Relaxed crystal structures

Fe3(PO4)2(OH)3 (Pbcn), relaxed in r2SCAN+U:
{"group": "Pbcn", "cell": {"a": 8.056, "b": 9.541, "c": 9.746}, "sites": [["Fe", "4a", 0, 0, 0], ["Fe", "8d", 0.1374, 0.4511, 0.1134], ["H", "4c", 0, 0.6521, 0.25], ["H", "8d", 0.1541, 0.1273, 0.1898], ["P", "8d", 0.2139, 0.2905, 0.395], ["O", "4c", 0, 0.5506, 0.25], ["O", "8d", 0.0864, 0.3874, 0.4706], ["O", "8d", 0.1097, 0.1586, 0.9121], ["O", "8d", 0.1508, 0.03, 0.1557], ["O", "8d", 0.1682, 0.2888, 0.2411], ["O", "8d", 0.2015, 0.1402, 0.4547]]}

Fe3(PO4)2 (P21/c), relaxed in r2SCAN+U:
{"group": "P2_1/c", "cell": {"a": 6.051, "b": 4.805, "c": 10.446, "beta": 90.87}, "sites": [["Fe", "2a", 0, 0, 0], ["Fe", "4e", 0.2645, 0.0166, 0.7175], ["P", "4e", 0.2382, 0.5654, 0.8992], ["O", "4e", 0.0286, 0.7104, 0.8375], ["O", "4e", 0.2204, 0.2472, 0.8968], ["O", "4e", 0.2479, 0.6817, 0.0362], ["O", "4e", 0.4282, 0.6723, 0.8166]]}

FeO2H (Cmcm), relaxed in r2SCAN+U:
{"group": "Cmcm", "cell": {"a": 3.066, "b": 11.877, "c": 3.866}, "sites": [["Fe", "4c", 0, 0.3275, 0.25], ["O", "4c", 0, 0.7073, 0.25], ["O", "4c", 0, 0.9389, 0.25], ["H", "4a", 0, 0, 0]]}

FeO (C2/c), relaxed in r2SCANh:
{"group": "C2/c", "cell": {"a": 5.419, "b": 3.037, "c": 5.258, "beta": 112.03}, "sites": [["Fe", "4c", 0.25, 0.25, 0], ["O", "4e", 0, 0.2041, 0.25]]}

Fe2P2O7 (P21/c), relaxed in r2SCAN+U:
{"group": "P2_1/c", "cell": {"a": 4.509, "b": 9.991, "c": 5.459, "beta": 97.06}, "sites": [["Fe", "4e", 0.3853, 0.1568, 0.5992], ["P", "4e", 0.1444, 0.6104, 0.3452], ["O", "2a", 0, 0, 0], ["O", "4e", 0.1114, 0.2004, 0.2603], ["O", "4e", 0.288, 0.5381, 0.1432], ["O", "4e", 0.3793, 0.6812, 0.524]]}

FePO4·H2O (C2/c), relaxed in r2SCAN+U:
{"group": "C2/c", "cell": {"a": 6.66, "b": 7.822, "c": 7.408, "beta": 114.51}, "sites": [["Fe", "4c", 0.25, 0.25, 0], ["H", "8f", 0.0928, 0.0395, 0.7034], ["P", "4e", 0, 0.42, 0.25], ["O", "4e", 0, 0.8857, 0.25], ["O", "8f", 0.0281, 0.3091, 0.0924], ["O", "8f", 0.2075, 0.4657, 0.8458]]}

FePO4 (P21/c), relaxed in r2SCAN+U:
{"group": "P2_1/c", "cell": {"a": 5.546, "b": 7.476, "c": 9.274, "beta": 120.07}, "sites": [["Fe", "4e", 0.1715, 0.1919, 0.0603], ["P", "4e", 0.1852, 0.5435, 0.2715], ["O", "4e", 0.0138, 0.1395, 0.3891], ["O", "4e", 0.0462, 0.5253, 0.3829], ["O", "4e", 0.2455, 0.145, 0.737], ["O", "4e", 0.4527, 0.6505, 0.3716]]}
